Relaxed point defects in ScPd2Sn (Fm-3m)

Each is one defect in a periodic cell, named by the atoms that it adds and removes. Nearby atoms may have rearranged, and its site needn't be the most stable one. Unless it was free, the lattice is the bulk crystal's, which may come from another functional.

One Pd vacancy (Pd31Sc16Sn16), relaxed in r2SCAN:
63
Lattice="-6.5391 6.5391 -6.5391 6.5391 6.5391 -6.5391 6.5391 -6.5391 -6.5391" pbc="T T T"
Sn 3.268 3.268 -16.344
Sc 6.537 3.274 -16.345
Sc 3.274 6.537 -16.345
Pd 1.635 1.635 -14.694
Pd 4.919 1.656 -14.728
Pd 1.656 4.919 -14.728
Pd 4.897 4.897 -14.706
Sn 3.266 0.004 -13.074
Sn 9.813 0.002 -13.076
Sn 0.004 3.266 -13.074
Sn 6.535 3.268 -13.076
Sn 3.268 6.535 -13.076
Sc 6.537 6.537 -13.083
Sn 0.002 9.813 -13.076
Sc 0.054 0.054 -13.024
Sc 3.215 3.215 -13.024
Pd 4.919 4.919 -11.465
Pd 1.635 -1.615 -11.443
Pd 4.919 -1.65 -11.422
Pd -1.615 1.635 -11.443
Pd 4.885 1.635 -11.443
Pd 8.174 1.635 -11.443
Pd -1.65 4.919 -11.422
Pd 1.635 4.885 -11.443
Pd 1.635 8.174 -11.443
Sc 3.215 0.054 -9.863
Sc 0.054 3.215 -9.863
Sn 3.268 -3.266 -9.811
Sc 6.537 -3.267 -9.804
Sn 0.004 0.004 -9.813
Sn 6.535 0.002 -9.811
Sn -3.266 3.268 -9.811
Sn 3.266 3.266 -9.813
Sc 6.534 3.272 -9.806
Sc -3.267 6.537 -9.804
Sn 0.002 6.535 -9.811
Sc 3.272 6.534 -9.806
Pd 1.656 -1.65 -8.159
Pd 4.897 -1.627 -8.181
Pd 1.635 1.635 -8.193
Pd 4.919 1.613 -8.159
Pd 8.174 1.635 -8.174
Pd -1.65 1.656 -8.159
Pd -1.627 4.897 -8.181
Pd 1.613 4.919 -8.159
Pd 4.912 4.912 -8.167
Pd 8.152 4.889 -8.189
Pd 1.635 8.174 -8.174
Pd 4.889 8.152 -8.189
Sc 3.274 -3.267 -6.542
Sn 3.268 0.002 -6.543
Sc 6.537 -0.005 -6.542
Sc -3.267 3.274 -6.542
Sn 0.002 3.268 -6.543
Sc 3.272 3.272 -6.544
Sc -0.005 6.537 -6.542
Pd 1.635 -1.635 -4.904
Pd -1.635 1.635 -4.904
Pd 1.635 1.635 -4.904
Pd 4.904 1.635 -4.904
Pd 1.635 4.904 -4.904
Pd 4.889 4.889 -4.926
Sn 0.002 0.002 -3.266
